Relaxed structures: Pm-3m TmTl(100) on Fm-3m Co(100)

4 cells of TmTl(100) on 9 of Co(100), with [001] along [011]; the film is strained by +0.2% and +0.2% in the plane and −0.3% along its normal. The learned potential PET-MAD placed the film on the substrate, for up to three pairs of terminations. DFT then relaxed up to 6 Å on each side of the interface, with the rest of the substrate held and the rest of the film rigid, and the same atoms of each slab alone.

The interface (63 Co, 16 Tl and 16 Tm atoms), relaxed in r2SCAN+rVV10:
95
Lattice="7.4294 0 0 0 7.4294 0 0 0 40.32" pbc="T T F"
Co 0 0 7.143
Co 2.477 0 7.143
Co 4.953 0 7.143
Co 0 2.477 7.143
Co 2.477 2.477 7.143
Co 4.953 2.477 7.143
Co 0 4.953 7.143
Co 2.477 4.953 7.143
Co 4.953 4.953 7.143
Co 1.238 1.238 8.894
Co 3.715 1.238 8.894
Co 6.191 1.238 8.894
Co 1.238 3.715 8.894
Co 3.715 3.715 8.894
Co 6.191 3.715 8.894
Co 1.238 6.191 8.894
Co 3.715 6.191 8.894
Co 6.191 6.191 8.894
Co 0 0 10.645
Co 2.477 0 10.645
Co 4.953 0 10.645
Co 0 2.477 10.645
Co 2.477 2.477 10.645
Co 4.953 2.477 10.645
Co 0 4.953 10.645
Co 2.477 4.953 10.645
Co 4.953 4.953 10.645
Co 1.238 1.238 12.396
Co 3.715 1.238 12.396
Co 6.191 1.238 12.396
Co 1.238 3.715 12.396
Co 3.715 3.715 12.396
Co 6.191 3.715 12.396
Co 1.238 6.191 12.396
Co 3.715 6.191 12.396
Co 6.191 6.191 12.396
Co 4.95 4.942 14.146
Co 0.022 0.021 14.158
Co 2.454 0.021 14.159
Co 4.95 0.022 14.155
Co 0.022 2.455 14.163
Co 2.454 2.455 14.164
Co 4.95 2.455 14.157
Co 0.022 4.944 14.156
Co 2.454 4.944 14.156
Co 3.687 3.683 15.834
Co 6.214 3.683 15.825
Co 3.687 6.208 15.799
Co 6.215 6.208 15.79
Co 3.697 1.236 15.947
Co 6.204 1.236 15.939
Co 1.238 6.198 15.933
Co 1.237 3.694 15.962
Co 1.236 1.232 16.053
Co 4.955 4.961 17.388
Co 4.953 2.551 17.603
Co 2.568 4.958 17.592
Co 7.329 4.958 17.578
Co 4.954 7.318 17.55
Co 2.545 2.532 17.815
Co 7.349 2.534 17.804
Co 2.552 7.338 17.773
Co 7.343 7.336 17.758
Tm 4.891 1.11 19.808
Tm 1.205 4.752 19.815
Tm 4.906 4.768 19.788
Tm 1.197 1.101 19.875
Tl 3.041 6.647 21.835
Tl 6.769 6.647 21.828
Tl 3.04 2.92 21.858
Tl 6.769 2.919 21.852
Tm 1.188 1.058 23.802
Tm 4.905 1.055 23.765
Tm 1.185 4.779 23.767
Tm 4.901 4.774 23.76
Tl 3.046 2.912 25.807
Tl 6.761 2.912 25.807
Tl 3.046 6.627 25.807
Tl 6.761 6.627 25.807
Tm 1.189 1.055 27.656
Tm 4.904 1.055 27.656
Tm 1.189 4.769 27.656
Tm 4.904 4.769 27.656
Tl 3.053 2.917 29.611
Tl 6.768 2.917 29.611
Tl 3.053 6.631 29.611
Tl 6.768 6.631 29.611
Tm 1.19 1.055 31.474
Tm 4.904 1.055 31.474
Tm 1.19 4.769 31.474
Tm 4.904 4.769 31.474
Tl 3.047 2.909 33.226
Tl 6.762 2.909 33.226
Tl 3.047 6.624 33.226
Tl 6.762 6.624 33.226

The strained slab of Pm-3m TmTl(100) alone (16 Tl and 16 Tm atoms), relaxed in r2SCAN+rVV10:
32
Lattice="7.4294 0 0 0 7.4294 0 0 0 26.88" pbc="T T F"
Tm 1.189 1.051 7.059
Tm 4.903 1.053 7.059
Tm 1.191 4.765 7.059
Tm 4.905 4.768 7.059
Tl 3.047 2.91 8.746
Tl 6.762 2.91 8.745
Tl 3.047 6.624 8.745
Tl 6.762 6.624 8.745
Tm 4.905 1.05 10.709
Tm 1.19 1.053 10.709
Tm 1.189 4.768 10.709
Tm 4.904 4.765 10.709
Tl 3.049 2.909 12.608
Tl 6.763 2.909 12.608
Tl 3.049 6.624 12.608
Tl 6.763 6.624 12.608
Tm 1.191 1.052 14.457
Tm 4.906 1.052 14.457
Tm 1.191 4.767 14.457
Tm 4.906 4.767 14.457
Tl 3.055 2.914 16.412
Tl 6.77 2.914 16.412
Tl 3.055 6.629 16.412
Tl 6.77 6.629 16.412
Tm 1.192 1.052 18.275
Tm 4.907 1.052 18.275
Tm 1.192 4.767 18.275
Tm 4.907 4.767 18.275
Tl 3.05 2.906 20.027
Tl 6.764 2.906 20.027
Tl 3.05 6.621 20.027
Tl 6.764 6.621 20.027

The interface (63 Co, 16 Tl and 16 Tm atoms), relaxed in r2SCAN+rVV10:
95
Lattice="7.4294 0 0 0 7.4294 0 0 0 40.32" pbc="T T F"
Co 0 0 7.241
Co 2.477 0 7.241
Co 4.953 0 7.241
Co 0 2.477 7.241
Co 2.477 2.477 7.241
Co 4.953 2.477 7.241
Co 0 4.953 7.241
Co 2.477 4.953 7.241
Co 4.953 4.953 7.241
Co 1.238 1.238 8.992
Co 3.715 1.238 8.992
Co 6.191 1.238 8.992
Co 1.238 3.715 8.992
Co 3.715 3.715 8.992
Co 6.191 3.715 8.992
Co 1.238 6.191 8.992
Co 3.715 6.191 8.992
Co 6.191 6.191 8.992
Co 0 0 10.743
Co 2.477 0 10.743
Co 4.953 0 10.743
Co 0 2.477 10.743
Co 2.477 2.477 10.743
Co 4.953 2.477 10.743
Co 0 4.953 10.743
Co 2.477 4.953 10.743
Co 4.953 4.953 10.743
Co 1.238 1.238 12.494
Co 3.715 1.238 12.494
Co 6.191 1.238 12.494
Co 1.238 3.715 12.494
Co 3.715 3.715 12.494
Co 6.191 3.715 12.494
Co 1.238 6.191 12.494
Co 3.715 6.191 12.494
Co 6.191 6.191 12.494
Co 2.481 0.001 14.247
Co 4.953 0 14.246
Co 7.425 0.001 14.247
Co 2.481 2.473 14.241
Co 4.953 2.473 14.247
Co 7.426 2.473 14.241
Co 2.481 4.958 14.241
Co 4.953 4.958 14.247
Co 7.426 4.958 14.241
Co 1.239 1.236 15.986
Co 3.724 1.231 16.001
Co 6.183 1.231 16.001
Co 1.239 3.716 15.956
Co 3.718 3.716 15.987
Co 6.189 3.716 15.987
Co 1.239 6.196 15.987
Co 3.724 6.201 16.001
Co 6.183 6.201 16.001
Co 0.017 0.002 17.723
Co 2.461 0.002 17.723
Co 0.017 2.494 17.665
Co 2.462 2.494 17.666
Co 4.954 2.494 17.723
Co 0.016 4.939 17.666
Co 2.462 4.939 17.666
Co 4.954 4.938 17.723
Co 4.953 0.001 17.752
Tl 3.403 1.559 19.92
Tl 6.508 1.559 19.92
Tm 1.241 3.72 19.908
Tl 3.403 5.882 19.92
Tl 6.508 5.882 19.92
Tm 1.241 0.007 21.588
Tm 4.955 3.721 21.591
Tm 4.956 0.006 22.156
Tl 2.972 1.991 23.58
Tl 6.94 1.991 23.579
Tl 2.972 5.454 23.58
Tl 6.941 5.454 23.579
Tm 1.242 0.008 25.517
Tm 4.956 0.008 25.517
Tm 1.242 3.723 25.517
Tm 4.956 3.723 25.517
Tl 3.099 1.865 27.366
Tl 6.814 1.865 27.366
Tl 3.099 5.58 27.366
Tl 6.814 5.58 27.366
Tm 1.239 0.006 29.282
Tm 4.953 0.006 29.282
Tm 1.239 3.721 29.282
Tm 4.953 3.721 29.282
Tl 3.098 1.864 31.315
Tl 6.812 1.864 31.315
Tl 3.098 5.579 31.315
Tl 6.812 5.579 31.315
Tm 1.236 0 33.09
Tm 4.951 0 33.09
Tm 1.236 3.715 33.09
Tm 4.951 3.715 33.09

The strained slab of Pm-3m TmTl(100) alone (16 Tl and 16 Tm atoms), relaxed in r2SCAN+rVV10:
32
Lattice="7.4294 0 0 0 7.4294 0 0 0 26.88" pbc="T T F"
Tl 3.162 1.804 6.887
Tl 6.752 1.803 6.886
Tl 3.161 5.644 6.887
Tl 6.754 5.645 6.887
Tm 1.242 3.723 8.396
Tm 1.243 0.01 8.574
Tm 4.958 3.724 8.57
Tm 4.957 0.008 8.737
Tl 3.062 1.908 10.52
Tl 6.855 1.909 10.52
Tl 3.061 5.541 10.52
Tl 6.856 5.542 10.52
Tm 1.242 0.009 12.457
Tm 4.957 0.009 12.457
Tm 1.242 3.723 12.457
Tm 4.957 3.723 12.457
Tl 3.099 1.866 14.306
Tl 6.814 1.866 14.306
Tl 3.099 5.581 14.306
Tl 6.814 5.581 14.306
Tm 1.239 0.007 16.222
Tm 4.954 0.007 16.222
Tm 1.239 3.722 16.222
Tm 4.954 3.722 16.222
Tl 3.098 1.865 18.255
Tl 6.813 1.865 18.255
Tl 3.098 5.58 18.255
Tl 6.813 5.58 18.255
Tm 1.237 0.001 20.03
Tm 4.951 0.001 20.03
Tm 1.237 3.716 20.03
Tm 4.951 3.716 20.03
